Relaxed structures from a DFT study of these cases:
- an O vacancy with added H near the interface of amorphous HfO2 on amorphous InGaZn4O7
- an O vacancy near the interface of amorphous HfO2 on amorphous InGaZn4O7

They can include metastable forms and reference structures, such as a clean host or a free molecule. Learned potentials proposed many of the starting structures, and made any amorphous part.

A periodic cell (Ga11HHf40In11O156Zn44, charge +3), relaxed in r2SCAN:
263
Lattice="11 0 0 0 11 0 0 0 26.5684" pbc="T T T"
O 3.086 6.68 0.535
O 0.224 7.269 0.641
O 6.576 8.833 0.687
In 1.509 2.458 0.874
O 9.576 9.47 0.908
Zn 2.089 8.279 0.951
Zn 10.987 10.839 0.989
Zn 7.332 7.036 1.094
O 6.115 5.524 1.313
Zn 5.878 1.784 1.442
O 1.518 4.489 1.401
O 1.762 10.029 1.416
O 5.216 10.973 1.449
H 5.29 8.432 1.601
In 7.697 10.303 1.698
O 10.813 1.591 2.003
Zn 4.392 6.158 1.951
Zn 3.393 10.86 2.128
Zn 10.135 7.95 2.231
O 4.595 8.1 2.239
O 7.704 1.265 2.497
O 2.641 1.721 2.497
O 5.37 3.237 2.555
O 8.832 4.028 2.729
Zn 6.881 4.387 2.7
O 8.433 7.183 2.708
Ga 9.222 2.259 2.813
Zn 1.452 5.209 3.141
O 3.442 5.582 3.591
Zn 0.979 1.813 3.69
In 3.703 3.208 3.669
O 0.108 6.486 3.672
O 6.997 9.817 3.719
Zn 5.359 8.761 3.83
O 10.284 9.153 3.964
O 4.104 10.406 4.035
In 9.002 5.703 4.111
Zn 5.872 0.397 4.288
O 1.72 3.561 4.345
O 10.006 1.839 4.53
O 7.028 4.928 4.613
O 2.247 8.278 4.57
Ga 0.43 7.926 4.787
Zn 8.32 8.853 4.767
Zn 10.231 10.927 4.778
O 5.001 2.088 5.008
Ga 3.393 6.802 5
O 1.335 0.269 5.091
Ga 2.766 9.986 5.194
O 5.059 7.552 5.42
Zn 6.343 3.395 5.476
O 8.258 7.19 5.701
O 10.018 4.947 5.849
Zn 0.99 4.634 5.856
Zn 9.562 3.046 6.101
Zn 6.53 6.181 6.111
O 8.923 10.346 6.123
O 6.039 10.867 6.309
O 2.386 5.986 6.358
Ga 1.21 1.345 6.642
O 0.123 7.884 6.594
Zn 4.688 1.28 6.748
O 7.763 2.415 6.694
Zn 5.334 9.058 6.827
Ga 7.701 0.497 6.932
O 0.492 3 6.898
O 5.357 4.616 6.861
O 3.346 9.498 6.896
O 2.87 1.117 7.397
In 9.458 6.559 7.352
Zn 10.286 9.551 7.459
O 0.049 0.357 7.672
Zn 3.718 5.19 7.662
Zn 1.809 7.525 7.79
O 7.659 5.501 7.995
O 6.3 8.277 8.305
In 6.6 3.654 8.409
O 5.24 2.035 8.464
Ga 2.668 10.445 8.472
O 7.676 0.256 8.734
Zn 0.643 3.884 8.713
O 10.805 5.639 8.707
O 9.388 8.375 8.76
O 1.354 9.154 8.797
O 2.603 4.122 8.939
O 3.408 6.891 8.875
Zn 3.318 2.327 9.216
Ga 0.228 0.939 9.431
Zn 4.62 8.323 9.483
Zn 5.728 0.577 9.645
In 6.763 6.443 9.631
O 4.194 10.231 9.588
O 2.033 0.768 9.816
O 10.673 2.616 9.797
In 7.7 9.345 9.806
O 5.329 4.9 9.988
Zn 8.273 1.358 10.422
O 7.376 3.133 10.392
In 10.937 8.978 10.398
O 10.075 10.909 10.369
In 3.284 5.504 10.516
Ga 10.33 5.933 10.455
O 6.081 8.013 10.838
O 8.477 6.132 10.863
O 4.106 2.073 11.019
O 0.593 7.126 11.046
O 6.906 10.994 11.088
Zn 5.589 3.355 11.357
O 8.951 8.887 11.509
In 3.327 10.977 11.531
Zn 8.45 4.274 11.625
O 10.452 4.565 11.704
Zn 10.786 2.638 11.765
O 1.571 9.798 11.91
O 2.3 4.581 12.117
O 3.729 6.934 12.055
Zn 2.082 7.967 12.193
O 9.088 1.626 12.282
Zn 9.401 10.661 12.261
Zn 2.769 2.648 12.408
Zn 8.328 7.393 12.554
Ga 5.185 7.962 12.585
O 4.723 9.749 12.577
Zn 6.387 10.792 12.945
O 1.025 1.821 12.961
O 5.145 4.015 13.148
Zn 0.56 5.454 13.093
O 3.712 0.949 13.439
O 6.569 7.029 13.397
O 8.192 4.123 13.544
Zn 3.49 5.085 13.651
Zn 1.047 10.871 13.698
O 6.553 1.623 13.775
O 1.398 7.122 13.784
Ga 8.279 2.294 13.858
O 9.576 6.671 13.877
O 10.214 9.98 13.874
Zn 6.493 5.092 13.951
Zn 10.762 8.136 14.339
O 7.169 9.588 14.278
O 2.953 3.195 14.417
O 10.929 4.27 14.637
Zn 4.084 10.263 14.595
Hf 4.814 2.226 14.672
O 4.529 8.199 14.702
O 2.195 9.723 14.873
Hf 1.125 2.683 14.977
O 9.332 1.535 15.166
Hf 9.29 5.275 15.346
O 3.111 5.758 15.435
Hf 2.589 7.718 15.424
Hf 8.747 10.331 15.364
Hf 6.509 7.845 15.523
O 0.986 0.848 15.604
O 7.267 5.9 15.596
O 4.767 0.673 16.001
O 5.099 3.761 16.021
O 8.473 8.353 16.119
O 8.204 3.767 16.211
O 0.653 7.967 16.173
O 7.54 0.472 16.531
O 10.245 10.018 16.638
O 1.813 3.301 16.81
Hf 1.317 10.274 16.867
O 5.386 6.572 17.018
O 5.876 9.098 17.01
Hf 3.382 4.599 17.084
O 9.834 6.042 17.138
Hf 8.745 2.074 17.188
O 2.919 8.768 17.19
Hf 6.594 4.718 17.349
Hf 10.083 8.056 17.458
Hf 5.851 0.06 17.646
O 1.94 0.693 18.098
O 10.243 3.517 18.061
Hf 4.474 7.921 18.196
O 10.145 1.041 18.304
O 7.24 2.84 18.298
O 2.962 6.203 18.286
Hf 0.904 2.302 18.516
O 4.878 4.26 18.482
O 7.678 5.765 18.718
O 0.326 9.4 18.669
O 7.49 0.257 19.004
O 8.756 8.657 18.957
O 4.721 9.875 18.961
O 5.083 1.486 19.195
O 2.305 3.782 19.22
Hf 9.541 5.099 19.161
O 0.302 6.869 19.395
Hf 9.367 10.615 19.558
O 5.674 7.456 19.864
Hf 1.885 5.688 20.02
Hf 4.182 3.218 20.059
Hf 7.201 1.997 20.246
O 8.629 3.621 20.377
Hf 7.672 7.735 20.359
Hf 1.045 8.743 20.387
O 0.596 1.981 20.537
Hf 4.319 10.969 20.526
O 2.793 7.58 20.555
O 2.373 10.296 20.565
O 10.922 4.657 20.748
O 8.953 1.108 20.857
O 8.964 6.394 20.924
O 5.89 3.391 21.106
O 10.858 10.318 21.082
O 3.307 1.664 21.169
O 3.564 4.995 21.163
O 8.337 9.524 21.339
O 6.16 0.524 21.389
Hf 9.97 2.719 21.577
Hf 4.689 7.425 21.661
Hf 1.567 0.704 21.82
O 4.699 9.479 21.912
O 10.87 7.982 22.169
O 1.381 5.99 22.332
O 6.683 8.042 22.29
Hf 10.25 5.842 22.382
O 5.731 5.894 22.622
O 7.865 2.544 22.707
Hf 6.585 10.134 22.67
Hf 9.886 9.904 22.891
O 10.838 1.106 22.995
O 1.729 3.277 22.984
Hf 6.53 4.068 22.952
O 1.633 9.708 23.016
Hf 2.966 4.696 23.087
O 10.282 3.927 23.221
O 3.488 7.227 23.302
O 8.273 5.529 23.418
Hf 1.462 7.73 23.533
O 4.619 3.462 23.617
O 8.284 10.926 23.57
O 2.397 0.99 23.767
O 8.704 8.396 23.993
Hf 7.118 7.033 24.13
O 5.764 0.489 24.224
Hf 0.523 2.49 24.492
O 10.992 6.727 24.628
Hf 7.789 1.554 24.674
Hf 4.029 1.904 24.833
O 5.526 8.616 24.79
O 10.862 9.569 24.774
Zn 9.128 4.212 24.914
O 2.542 5.658 24.864
O 7.196 3.596 24.971
Hf 1.852 10.473 24.988
O 9.554 2.125 25.148
O 5.613 5.973 25.227
Hf 4.043 7.155 25.284
O 2.349 8.486 25.338
O 2.406 2.891 25.606
Hf 9.805 8.094 25.731
O 10.985 4.138 25.757
O 3.682 10.989 25.79
O 8.26 6.817 25.945
O 0.79 0.897 26.027
Hf 5.626 10.306 26.051
O 7.333 0.379 26.337
O 5.157 2.524 26.337
Zn 5.92 4.334 26.307
Hf 1.147 5.625 26.335

A periodic cell (Ga11HHf40In11O156Zn44, charge +3), relaxed in r2SCAN:
263
Lattice="11 0 0 0 11 0 0 0 26.5684" pbc="T T T"
H 4.293 8.711 0.164
O 3.069 6.592 0.592
O 0.02 7.15 0.575
In 1.404 2.571 0.858
O 6.595 8.9 0.947
O 9.674 9.479 0.894
Zn 0.093 10.812 1.027
Zn 7.323 7.083 1.156
O 6.159 5.52 1.327
O 1.873 9.992 1.277
Zn 2.824 8.374 1.423
Zn 5.901 1.77 1.47
O 1.417 4.552 1.456
O 5.138 10.96 1.486
In 7.926 10.419 1.628
O 10.815 1.587 2.013
Zn 4.409 6.014 1.976
Zn 3.28 0.085 2.11
Zn 10.166 7.904 2.204
O 7.759 1.393 2.296
O 2.583 1.865 2.467
O 5.359 3.237 2.559
Zn 5.459 9.166 2.636
O 8.853 4.106 2.692
Zn 6.888 4.355 2.728
Ga 9.245 2.336 2.784
O 8.409 7.263 2.786
O 4.165 7.812 2.841
Zn 1.449 5.2 3.23
O 3.45 5.421 3.611
O 7.015 9.948 3.602
Zn 0.945 1.856 3.716
In 3.694 3.221 3.737
O 0.089 6.521 3.651
O 10.243 9.181 3.917
O 3.991 10.559 3.949
In 9.017 5.717 4.129
Zn 5.768 0.273 4.399
O 1.679 3.548 4.421
O 9.932 1.87 4.515
O 7.056 4.881 4.627
Ga 3.577 7.032 4.633
O 2.171 8.369 4.559
Zn 8.212 8.749 4.554
Zn 10.151 10.942 4.739
Ga 0.389 7.964 4.776
O 4.998 2.078 5.026
O 1.276 0.314 5.076
Ga 2.742 10.043 5.147
Zn 6.355 3.357 5.505
O 8.24 7.191 5.681
O 5.053 7.409 5.669
Zn 1.029 4.707 5.916
O 10.029 4.972 5.861
Zn 9.554 3.075 6.11
Zn 6.5 6.148 6.108
O 8.865 10.358 6.087
O 2.386 6.113 6.24
O 5.996 10.864 6.377
Ga 1.176 1.367 6.632
O 0.074 7.932 6.579
O 7.758 2.423 6.723
Zn 5.356 8.992 6.742
Zn 4.665 1.321 6.777
Ga 7.686 0.505 6.928
O 0.456 3.015 6.917
O 5.342 4.529 6.878
O 3.305 9.517 6.861
In 9.45 6.575 7.339
O 2.842 1.149 7.393
Zn 10.202 9.572 7.378
Zn 3.689 5.303 7.489
Zn 1.971 7.668 7.553
O 0.064 0.329 7.68
O 7.609 5.539 7.974
O 6.343 8.353 8.346
In 6.575 3.672 8.433
Ga 2.667 10.476 8.446
O 5.215 2.041 8.512
O 7.7 0.283 8.741
Zn 0.632 3.894 8.718
O 10.687 5.583 8.733
O 3.474 6.915 8.837
O 9.397 8.396 8.752
O 1.446 9.118 8.809
O 2.6 4.164 8.881
Zn 3.302 2.374 9.213
Ga 0.227 0.937 9.425
Zn 4.628 8.369 9.435
Zn 5.757 0.55 9.6
In 6.732 6.478 9.618
O 4.195 10.267 9.583
O 2.035 0.791 9.816
O 10.666 2.607 9.812
In 7.716 9.359 9.798
O 5.339 4.911 10.032
In 10.95 8.947 10.303
Zn 8.276 1.371 10.421
O 7.364 3.133 10.412
In 3.282 5.529 10.445
O 10.105 10.882 10.375
Ga 10.286 5.927 10.469
O 8.431 6.137 10.882
O 6.034 8.024 10.86
O 4.059 2.112 11.057
O 0.554 7.12 11.069
O 6.903 10.998 11.082
Zn 5.575 3.372 11.366
O 8.94 8.881 11.508
In 3.317 10.995 11.496
Zn 8.419 4.282 11.637
O 10.422 4.563 11.726
Zn 10.774 2.637 11.768
O 1.59 9.807 11.931
O 2.297 4.597 12.08
O 3.708 6.9 12.11
Zn 2.057 7.963 12.181
Zn 9.44 10.638 12.243
O 9.088 1.604 12.287
Zn 2.747 2.678 12.411
Zn 8.301 7.396 12.547
Ga 5.167 7.961 12.572
O 4.72 9.774 12.601
Zn 6.422 10.788 12.93
O 1.018 1.841 12.983
Zn 0.57 5.449 13.069
O 5.151 4.021 13.172
O 6.541 7.041 13.427
O 3.667 0.935 13.467
O 8.19 4.117 13.567
Zn 3.503 5.15 13.595
Zn 1.062 10.883 13.69
O 6.543 1.622 13.774
O 1.385 7.12 13.787
Ga 8.277 2.284 13.85
O 9.546 6.676 13.881
O 10.222 9.992 13.89
Zn 6.495 5.098 13.975
Zn 10.741 8.135 14.308
O 7.164 9.596 14.29
O 2.967 3.204 14.388
O 10.948 4.28 14.646
Zn 4.091 10.261 14.564
Hf 4.827 2.256 14.687
O 4.513 8.242 14.724
O 2.2 9.738 14.88
Hf 1.14 2.7 14.995
O 9.324 1.54 15.173
Hf 9.294 5.271 15.339
O 3.129 5.766 15.427
Hf 2.575 7.719 15.421
Hf 8.744 10.345 15.365
Hf 6.522 7.852 15.529
O 0.983 0.861 15.616
O 7.274 5.904 15.618
O 4.769 0.668 15.982
O 5.122 3.758 16.043
O 8.48 8.359 16.117
O 8.218 3.775 16.24
O 0.635 8.003 16.15
O 7.532 0.485 16.531
O 10.227 10.039 16.665
O 1.859 3.316 16.818
Hf 1.313 10.275 16.872
O 5.376 6.561 17.019
O 5.881 9.098 17.015
Hf 3.412 4.641 17.111
O 9.841 6.028 17.134
Hf 8.748 2.073 17.199
O 2.901 8.761 17.193
Hf 6.618 4.728 17.379
Hf 10.088 8.034 17.465
Hf 5.846 0.061 17.648
O 1.957 0.689 18.098
O 10.261 3.506 18.093
Hf 4.471 7.922 18.197
O 10.165 1.033 18.309
O 7.254 2.846 18.316
O 2.976 6.215 18.32
Hf 0.933 2.305 18.533
O 4.899 4.261 18.507
O 0.331 9.381 18.656
O 7.703 5.796 18.753
O 8.764 8.638 18.946
O 7.495 0.25 18.997
O 4.712 9.881 18.956
O 5.098 1.487 19.21
Hf 9.574 5.104 19.203
O 2.322 3.784 19.255
O 0.292 6.829 19.366
Hf 9.363 10.584 19.568
O 5.672 7.439 19.841
Hf 4.196 3.221 20.092
Hf 1.872 5.671 20.084
Hf 7.207 1.978 20.255
Hf 7.68 7.693 20.342
O 8.638 3.625 20.396
Hf 1.063 8.747 20.379
O 0.626 1.979 20.539
Hf 4.34 10.96 20.545
O 2.779 7.574 20.596
O 2.387 10.291 20.58
O 8.972 1.117 20.836
O 10.944 4.655 20.773
O 8.971 6.376 20.99
O 5.914 3.37 21.127
O 10.869 10.323 21.071
O 3.329 1.654 21.196
O 3.622 5.024 21.188
O 8.35 9.509 21.309
O 6.177 0.499 21.414
Hf 10.004 2.721 21.584
Hf 4.709 7.373 21.653
Hf 1.578 0.691 21.851
O 4.706 9.444 21.896
O 10.95 7.971 22.104
O 6.701 8.002 22.234
O 1.432 5.952 22.321
Hf 10.272 5.871 22.465
O 5.791 5.862 22.645
O 7.912 2.512 22.734
Hf 6.566 10.075 22.708
Hf 9.902 9.839 22.874
O 10.845 1.158 22.973
O 1.801 3.304 23.017
Hf 6.561 4.033 22.966
O 1.602 9.736 23.044
Hf 3.034 4.732 23.147
O 10.341 3.92 23.23
O 3.578 7.254 23.327
O 8.305 5.444 23.519
Hf 1.552 7.716 23.488
O 4.663 3.459 23.642
O 8.293 10.86 23.578
O 2.357 1 23.813
O 8.809 8.264 23.842
Hf 7.123 7.041 24.121
O 5.766 0.499 24.233
Hf 0.59 2.485 24.487
O 0.006 6.72 24.524
Hf 7.788 1.47 24.683
O 5.759 8.686 24.66
Hf 4.041 1.885 24.846
O 10.793 9.646 24.79
Zn 9.165 4.116 24.901
O 2.56 5.723 24.869
O 7.191 3.534 24.998
Hf 1.83 10.44 25.057
O 9.556 2.136 25.155
O 5.603 6.034 25.27
O 2.269 8.444 25.277
Hf 4.036 7.255 25.391
O 2.463 2.896 25.635
Hf 9.849 8.084 25.692
O 3.694 0.01 25.759
O 0.062 4.112 25.766
O 8.166 7.011 25.962
O 0.798 0.923 26.051
Hf 5.569 10.206 26.07
O 7.322 0.277 26.307
Zn 5.922 4.367 26.292
O 5.212 2.533 26.362
Hf 1.168 5.693 26.385

A periodic cell (Ga11HHf40In11O156Zn44, charge +3), relaxed in r2SCAN:
263
Lattice="11 0 0 0 11 0 0 0 26.5684" pbc="T T T"
O 3.096 6.519 0.466
O 0.25 7.284 0.652
In 1.404 2.57 0.84
O 6.494 8.921 0.944
O 9.616 9.481 0.916
Zn 10.98 10.887 0.943
Zn 2.191 8.229 0.99
Zn 7.301 7.123 1.17
O 1.772 10.05 1.153
O 6.076 5.594 1.311
H 4.747 8.139 1.322
O 1.445 4.556 1.438
O 5.126 0.011 1.478
Zn 5.853 1.828 1.5
In 7.863 10.426 1.652
Zn 3.232 0.03 2.017
O 10.769 1.626 1.976
Zn 4.303 6.002 1.979
O 4.165 8.098 2.104
Zn 10.159 7.943 2.247
O 7.704 1.407 2.34
O 2.555 1.821 2.456
O 5.279 3.331 2.535
O 8.808 4.124 2.696
Zn 6.837 4.432 2.716
Ga 9.206 2.357 2.78
O 8.413 7.282 2.776
Zn 5.384 9.377 2.837
Zn 1.406 5.227 3.197
O 3.397 5.575 3.64
Zn 0.922 1.846 3.689
In 3.654 3.218 3.718
O 0.072 6.528 3.677
O 7.034 9.993 3.655
O 10.29 9.19 3.941
O 4.024 10.525 3.918
In 8.974 5.739 4.14
Zn 5.804 0.387 4.422
O 1.671 3.571 4.376
O 9.947 1.872 4.496
O 7.013 4.924 4.625
O 2.24 8.296 4.556
Zn 8.234 8.814 4.649
Ga 0.419 7.966 4.796
Zn 10.178 10.951 4.763
O 4.968 2.109 5.029
Ga 3.411 6.844 5.029
O 1.313 0.3 5.063
Ga 2.776 10.009 5.139
Zn 6.329 3.401 5.51
O 5.032 7.445 5.595
O 8.241 7.212 5.695
Zn 0.964 4.652 5.899
O 9.994 4.96 5.857
Zn 9.533 3.059 6.107
Zn 6.484 6.186 6.119
O 8.881 10.348 6.092
O 2.345 6.007 6.368
O 6.008 10.875 6.354
Ga 1.187 1.349 6.63
O 0.098 7.903 6.594
O 7.746 2.415 6.698
Zn 4.659 1.304 6.787
Zn 5.336 9.008 6.758
O 3.354 9.58 6.849
Ga 7.69 0.498 6.937
O 0.447 2.996 6.903
O 5.329 4.553 6.889
O 2.838 1.167 7.409
In 9.43 6.577 7.351
Zn 10.23 9.562 7.423
Zn 3.702 5.208 7.646
O 0.043 0.341 7.664
Zn 1.778 7.504 7.798
O 7.627 5.516 7.98
O 6.314 8.317 8.318
In 6.579 3.658 8.432
Ga 2.666 10.457 8.449
O 5.23 2.03 8.498
O 7.691 0.267 8.739
Zn 0.627 3.888 8.718
O 10.791 5.649 8.699
O 9.388 8.384 8.755
O 1.385 9.141 8.799
O 2.585 4.133 8.938
O 3.41 6.893 8.878
Zn 3.297 2.338 9.227
Ga 0.221 0.937 9.419
Zn 4.619 8.341 9.451
Zn 5.73 0.559 9.641
In 6.747 6.457 9.624
O 4.185 10.242 9.58
O 2.022 0.765 9.815
O 10.661 2.611 9.794
In 7.698 9.348 9.801
O 5.326 4.903 10.004
Zn 8.27 1.362 10.421
O 7.37 3.135 10.402
In 10.945 8.979 10.376
O 10.081 10.903 10.368
In 3.28 5.508 10.513
Ga 10.322 5.939 10.45
O 6.055 8.01 10.841
O 8.467 6.136 10.854
O 4.085 2.084 11.03
O 0.591 7.127 11.041
O 6.905 10.992 11.088
Zn 5.581 3.352 11.362
O 8.949 8.885 11.503
In 3.322 10.981 11.524
Zn 8.445 4.282 11.623
O 10.446 4.567 11.696
Zn 10.783 2.637 11.761
O 1.573 9.796 11.914
O 2.288 4.584 12.113
O 3.723 6.906 12.097
Zn 2.08 7.965 12.19
O 9.09 1.621 12.279
Zn 9.404 10.655 12.253
Zn 2.76 2.655 12.412
Zn 8.323 7.395 12.546
Ga 5.179 7.96 12.578
O 4.714 9.748 12.578
Zn 6.383 10.789 12.941
O 1.02 1.824 12.968
Zn 0.568 5.45 13.08
O 5.148 4.017 13.154
O 3.71 0.951 13.443
O 6.566 7.033 13.399
O 8.197 4.123 13.545
Zn 3.496 5.11 13.632
Zn 1.05 10.875 13.695
O 6.554 1.623 13.769
Ga 8.28 2.293 13.85
O 1.394 7.123 13.783
O 9.571 6.676 13.872
O 10.217 9.984 13.874
Zn 6.498 5.094 13.951
Zn 10.761 8.138 14.327
O 7.171 9.592 14.278
O 2.958 3.206 14.417
O 10.938 4.276 14.635
Zn 4.086 10.268 14.591
Hf 4.816 2.232 14.666
O 4.53 8.207 14.711
O 2.195 9.732 14.877
Hf 1.132 2.689 14.977
O 9.336 1.54 15.162
Hf 9.298 5.278 15.338
O 3.121 5.764 15.434
Hf 2.591 7.722 15.416
Hf 8.75 10.336 15.359
Hf 6.513 7.848 15.515
O 0.986 0.858 15.617
O 7.275 5.902 15.593
O 4.773 0.68 16
O 5.111 3.762 16.024
O 8.476 8.357 16.116
O 8.219 3.774 16.216
O 0.655 7.979 16.168
O 7.544 0.482 16.525
O 10.241 10.026 16.642
O 1.83 3.302 16.812
Hf 1.318 10.273 16.863
O 5.402 6.573 17.018
O 5.884 9.103 17.006
Hf 3.4 4.6 17.074
O 9.845 6.044 17.131
Hf 8.759 2.075 17.182
O 2.921 8.759 17.19
Hf 6.611 4.727 17.349
Hf 10.082 8.059 17.446
Hf 5.858 0.066 17.638
O 1.956 0.678 18.106
O 10.259 3.519 18.069
Hf 4.487 7.929 18.184
O 10.159 1.044 18.303
O 7.255 2.845 18.296
O 2.98 6.199 18.291
Hf 0.923 2.292 18.512
O 4.895 4.268 18.484
O 7.699 5.768 18.725
O 0.333 9.392 18.669
O 4.716 9.882 18.949
O 7.507 0.259 18.998
O 8.77 8.65 18.961
O 5.088 1.488 19.18
O 2.32 3.77 19.225
Hf 9.563 5.101 19.16
O 0.313 6.852 19.401
Hf 9.381 10.616 19.559
O 5.705 7.486 19.855
Hf 4.204 3.21 20.049
Hf 1.905 5.68 20.012
Hf 7.221 2.011 20.233
O 8.643 3.626 20.387
Hf 7.696 7.736 20.367
Hf 1.056 8.735 20.383
O 0.615 1.96 20.533
Hf 4.326 10.967 20.521
O 2.809 7.573 20.566
O 2.386 10.283 20.607
O 10.933 4.645 20.753
O 8.966 1.114 20.853
O 8.976 6.391 20.95
O 5.902 3.38 21.116
O 10.874 10.304 21.089
O 3.328 1.658 21.181
O 3.578 4.976 21.166
O 8.354 9.526 21.331
O 6.171 0.543 21.363
Hf 9.999 2.717 21.565
Hf 4.723 7.426 21.645
Hf 1.589 0.709 21.845
O 4.729 9.487 21.907
O 10.92 7.963 22.174
O 1.405 5.962 22.318
O 6.696 8.074 22.336
Hf 10.269 5.838 22.389
O 5.818 5.894 22.532
Hf 6.625 10.169 22.634
O 7.866 2.54 22.727
O 1.725 3.197 22.917
Hf 9.939 9.888 22.91
O 10.841 1.095 22.986
Hf 6.527 4.067 22.972
Hf 2.942 4.631 23.057
O 1.612 9.694 23.085
O 10.311 3.915 23.226
O 3.552 7.226 23.292
O 8.321 5.52 23.485
Hf 1.524 7.692 23.529
O 4.623 3.448 23.616
O 8.323 10.908 23.565
O 2.382 0.969 23.824
O 8.787 8.354 23.961
Hf 7.162 7.038 24.126
O 5.793 0.445 24.224
Hf 0.54 2.457 24.473
O 0.019 6.729 24.64
Hf 7.8 1.536 24.66
O 2.497 5.66 24.777
O 10.844 9.632 24.849
Hf 4.026 1.907 24.856
Zn 9.154 4.157 24.908
O 7.217 3.569 24.998
O 5.548 8.549 24.952
O 9.568 2.097 25.143
O 5.639 5.881 25.129
Hf 1.86 10.441 25.075
Hf 4.069 7.065 25.261
O 2.395 8.437 25.349
O 2.433 2.936 25.592
Hf 9.841 8.103 25.738
O 3.715 0.001 25.8
O 0.015 4.099 25.781
O 0.804 0.953 26.027
O 8.197 6.971 26.005
Hf 5.623 10.291 26.07
O 7.359 0.306 26.307
Zn 5.95 4.326 26.323
Hf 1.155 5.645 26.316
O 5.185 2.501 26.35
